Relaxed crystal structures

Sc2ZrFe6 (I41/amd), relaxed in r2SCAN:
{"group": "I4_1/amd", "origin": 2, "cell": {"a": 4.995, "c": 21.188}, "sites": [["Zr", "4a", 0, 0.75, 0.125], ["Sc", "8e", 0, 0.25, 0.2094], ["Fe", "8c", 0, 0, 0], ["Fe", "16h", 0, 0.0004, 0.3335]]}

Sc2HfFe6 (I41/amd), relaxed in r2SCAN:
{"group": "I4_1/amd", "origin": 2, "cell": {"a": 4.975, "c": 21.095}, "sites": [["Hf", "4a", 0, 0.75, 0.125], ["Sc", "8e", 0, 0.25, 0.2093], ["Fe", "8c", 0, 0, 0], ["Fe", "16h", 0, -0.0012, 0.3339]]}

YSc2Fe6 (I41/amd), relaxed in r2SCAN:
{"group": "I4_1/amd", "origin": 2, "cell": {"a": 5.048, "c": 21.555}, "sites": [["Y", "4a", 0, 0.75, 0.125], ["Sc", "8e", 0, 0.25, 0.21], ["Fe", "8c", 0, 0, 0], ["Fe", "16h", 0, 0.0037, 0.3321]]}

Sc2HfFe6 (Imma), relaxed in r2SCAN:
{"group": "Imma", "cell": {"a": 14.93, "b": 4.974, "c": 7.036}, "sites": [["Hf", "4e", 0, 0.25, 0.3716], ["Sc", "8i", 0.3322, 0.25, 0.3769], ["Fe", "4a", 0, 0, 0], ["Fe", "8f", 0.3352, 0, 0], ["Fe", "4d", 0.25, 0.25, 0.75], ["Fe", "8i", 0.0828, 0.25, 0.7485]]}
